Relaxed structures: P3221 SiO2(10-10) on R-3 ZnPdF6(01-12)

1 cell of SiO2(10-10) on 1 of ZnPdF6(01-12), with [1-210] along [2-1-10]; the film is strained by −0.2% and −0.7% in the plane and +0.3% along its normal. The learned potential PET-MAD placed the film on the substrate, for up to three pairs of terminations. DFT then relaxed up to 6 Å on each side of the interface, with the rest of the substrate held and the rest of the film rigid, and the same atoms of each slab alone.

The interface (36 F, 30 O, 6 Pd, 15 Si and 6 Zn atoms), relaxed in r2SCAN+rVV10:
93
Lattice="4.8644 0 0 0 5.3466 0 0 0 57.6" pbc="T T F"
F 0.698 2.516 7.037
F 3.981 0.674 8.18
F 3.308 3.334 8.192
Pd 4.851 2.309 8.74
Zn 2.501 4.956 8.933
F 1.531 1.282 9.266
F 0.833 3.961 9.277
F 4.111 2.07 10.553
F 3.252 4.756 10.725
F 0.893 0.148 11.84
F 1.63 2.868 11.866
Zn 4.852 1.846 12.403
Pd 2.436 4.516 12.447
F 3.228 0.827 12.996
F 3.995 3.555 13.011
F 1.665 4.279 14.184
F 0.767 1.618 14.276
F 3.301 2.342 15.449
F 4.069 5.07 15.465
Pd 0 1.382 16.023
Zn 2.432 4.055 16.023
F 1.563 0.421 16.596
F 0.796 3.04 16.58
F 4.097 1.145 17.769
F 3.2 3.83 17.861
F 1.636 1.936 19.05
F 0.869 4.555 19.034
Zn 0 0.921 19.608
Pd 2.432 3.594 19.608
F 3.995 2.634 20.181
F 3.228 5.253 20.165
F 0.767 0.697 21.446
F 1.665 3.358 21.354
F 3.301 1.421 22.619
F 4.069 4.149 22.635
Pd 4.861 0.459 23.182
Zn 2.434 3.13 23.211
F 0.796 2.104 23.761
F 1.538 4.835 23.786
F 4.09 0.218 24.92
F 3.148 2.926 25.049
F 1.748 0.958 26.35
F 0.932 3.605 26.466
Zn 0.065 0.002 26.688
Pd 2.54 2.633 26.889
F 4.162 1.713 27.304
F 3.349 4.309 27.347
O 2.007 2.206 28.701
F 0.334 5.328 28.869
O 3.017 4.354 29.977
Si 2.095 3.019 30.085
Si 4.557 4.721 30.205
O 0.595 3.448 30.549
O 4.668 0.492 31.343
O 2.651 2.161 31.326
Si 3.529 1.195 32.249
O 2.521 0.096 32.875
O 4.309 1.958 33.433
O 0.435 4.305 34.046
Si 1.923 4.889 34.259
Si 4.346 3.103 34.565
O 2.862 3.692 34.786
O 1.899 0.728 35.357
O 0.027 2.509 35.959
Si 0.965 1.322 36.528
O 0.027 0.136 37.097
O 1.899 1.919 37.697
O 2.862 4.3 38.269
Si 4.345 4.888 38.491
Si 1.913 3.103 38.797
O 0.43 3.692 39.019
O 4.331 0.728 39.589
O 2.459 2.509 40.192
Si 3.397 1.322 40.76
O 2.459 0.136 41.329
O 4.332 1.919 41.929
O 0.429 4.3 42.501
Si 1.912 4.888 42.724
Si 4.346 3.103 43.029
O 2.862 3.692 43.251
O 1.899 0.728 43.821
O 0.023 2.508 44.426
Si 0.972 1.33 44.99
O 0.049 0.142 45.585
O 1.909 1.934 46.156
O 2.886 4.311 46.773
Si 4.372 4.899 46.979
Si 1.932 3.105 47.266
O 0.461 3.712 47.516
O 4.316 0.758 48.068
O 2.464 2.482 48.66
Si 3.28 1.22 49.222
O 3.055 0.534 50.543

The strained slab of P3221 SiO2(10-10) alone (30 O and 15 Si atoms), relaxed in r2SCAN+rVV10:
45
Lattice="4.8644 0 0 0 5.3466 0 0 0 34.56" pbc="T T F"
O 1.787 1.62 6.694
O 3.537 3.841 6.863
Si 2.26 2.877 7.434
Si 4.622 4.684 7.611
O 1.188 4.116 7.716
O 4.325 0.532 8.578
O 2.765 2.614 9.005
Si 3.414 1.317 9.682
O 2.394 0.207 10.254
O 4.351 1.87 10.881
O 0.415 4.285 11.399
Si 1.894 4.89 11.633
Si 4.329 3.096 11.945
O 2.845 3.685 12.167
O 1.882 0.721 12.737
O 0.01 2.502 13.34
Si 0.948 1.315 13.908
O 0.01 0.129 14.478
O 1.883 1.912 15.077
O 2.845 4.293 15.65
Si 4.328 4.882 15.872
Si 1.897 3.096 16.178
O 0.413 3.685 16.399
O 4.314 0.721 16.969
O 2.442 2.502 17.572
Si 3.381 1.315 18.14
O 2.442 0.129 18.71
O 4.315 1.912 19.309
O 0.413 4.293 19.882
Si 1.896 4.882 20.104
Si 4.329 3.096 20.41
O 2.845 3.685 20.631
O 1.882 0.721 21.201
O 0.006 2.502 21.807
Si 0.955 1.323 22.37
O 0.033 0.135 22.966
O 1.892 1.928 23.537
O 2.869 4.304 24.153
Si 4.355 4.892 24.36
Si 1.915 3.098 24.647
O 0.444 3.705 24.896
O 4.299 0.751 25.449
O 2.447 2.475 26.041
Si 3.263 1.213 26.603
O 3.038 0.528 27.923

The interface (36 F, 30 O, 6 Pd, 15 Si and 6 Zn atoms), relaxed in r2SCAN+rVV10:
93
Lattice="4.8644 0 0 0 5.3466 0 0 0 56" pbc="T T F"
F 0.698 2.516 6.732
F 3.981 0.674 7.875
F 3.308 3.334 7.887
Pd 4.851 2.309 8.436
Zn 2.501 4.956 8.629
F 1.531 1.282 8.961
F 0.833 3.961 8.973
F 4.111 2.07 10.249
F 3.252 4.756 10.421
F 0.893 0.148 11.535
F 1.63 2.868 11.561
Zn 4.852 1.846 12.099
Pd 2.436 4.516 12.142
F 3.228 0.827 12.691
F 3.995 3.555 12.707
F 1.665 4.279 13.88
F 0.767 1.618 13.972
F 3.301 2.342 15.145
F 4.069 5.07 15.161
Pd 0 1.382 15.718
Zn 2.432 4.055 15.718
F 1.563 0.421 16.292
F 0.796 3.04 16.276
F 4.097 1.145 17.465
F 3.2 3.83 17.556
F 1.636 1.936 18.745
F 0.869 4.555 18.73
Zn 0 0.921 19.303
Pd 2.432 3.594 19.303
F 3.995 2.634 19.876
F 3.228 5.253 19.86
F 1.665 3.358 21.049
F 0.767 0.697 21.141
F 3.301 1.421 22.314
F 4.069 4.149 22.33
Pd 0.005 0.457 22.892
Zn 2.426 3.131 22.858
F 0.798 2.117 23.434
F 1.568 4.841 23.445
F 4.157 0.211 24.657
F 3.184 2.946 24.71
F 1.703 1.002 25.84
F 0.867 3.582 25.895
Pd 2.469 2.654 26.433
Zn 0.071 5.294 26.53
F 4.045 1.733 26.963
F 3.229 4.303 27.028
O 0.578 0.043 28.347
F 1.906 2.342 28.365
Si 1.001 1.24 29.25
O 4.771 2.261 29.842
O 1.974 0.762 30.452
O 2.872 3.651 30.95
Si 4.331 3.018 31.192
Si 1.933 4.85 31.474
O 0.445 4.242 31.607
O 4.304 1.925 32.387
O 2.443 0.063 32.902
Si 3.344 1.268 33.5
O 2.376 2.426 34.082
O 4.26 0.653 34.678
O 0.357 3.618 35.251
Si 1.84 3.03 35.473
Si 4.274 4.816 35.778
O 2.79 4.227 36
O 1.827 1.844 36.57
O 4.819 0.063 37.173
Si 0.893 1.25 37.741
O 4.819 2.436 38.311
O 1.827 0.653 38.91
O 2.789 3.618 39.483
Si 4.272 3.03 39.705
Si 1.841 4.816 40.01
O 0.358 4.227 40.232
O 4.259 1.844 40.802
O 2.387 0.063 41.405
Si 3.325 1.25 41.973
O 2.387 2.436 42.543
O 4.26 0.653 43.142
O 0.357 3.618 43.715
Si 1.84 3.03 43.937
Si 4.269 4.824 44.244
O 2.793 4.216 44.485
O 1.858 1.808 45.006
O 4.769 0.137 45.626
Si 0.926 1.242 46.199
O 0.275 2.522 46.903
O 1.847 0.454 47.295
O 3.605 4.081 48.18
Si 2.155 4.612 48.266
Si 4.647 2.813 48.471
O 1.083 3.766 49.032
O 4.146 1.592 49.25

The strained slab of P3221 SiO2(10-10) alone (30 O and 15 Si atoms), relaxed in r2SCAN+rVV10:
45
Lattice="4.8644 0 0 0 5.3466 0 0 0 34.56" pbc="T T F"
O 2.109 1.991 6.811
Si 1.351 1.723 8.081
O 0.026 2.46 8.634
O 1.78 0.632 9.19
O 2.746 3.576 9.765
Si 4.26 3.028 10.001
Si 1.808 4.809 10.287
O 0.318 4.242 10.541
O 4.238 1.845 11.101
O 2.385 0.039 11.678
Si 3.308 1.232 12.264
O 2.361 2.412 12.836
O 4.242 0.637 13.436
O 0.34 3.602 14.009
Si 1.823 3.014 14.231
Si 4.256 4.8 14.536
O 2.773 4.211 14.758
O 1.809 1.828 15.328
O 4.802 0.048 15.931
Si 0.876 1.234 16.499
O 4.802 2.42 17.069
O 1.81 0.637 17.668
O 2.772 3.602 18.241
Si 4.255 3.014 18.463
Si 1.824 4.8 18.768
O 0.341 4.211 18.99
O 4.242 1.828 19.56
O 2.369 0.048 20.163
Si 3.308 1.234 20.731
O 2.37 2.42 21.301
O 4.242 0.637 21.9
O 0.34 3.602 22.473
Si 1.823 3.014 22.695
Si 4.252 4.808 23.002
O 2.776 4.2 23.243
O 1.841 1.792 23.764
O 4.751 0.121 24.384
Si 0.909 1.226 24.957
O 0.257 2.506 25.661
O 1.829 0.438 26.053
O 3.588 4.065 26.938
Si 2.138 4.596 27.023
Si 4.63 2.797 27.229
O 1.065 3.75 27.79
O 4.128 1.576 28.007
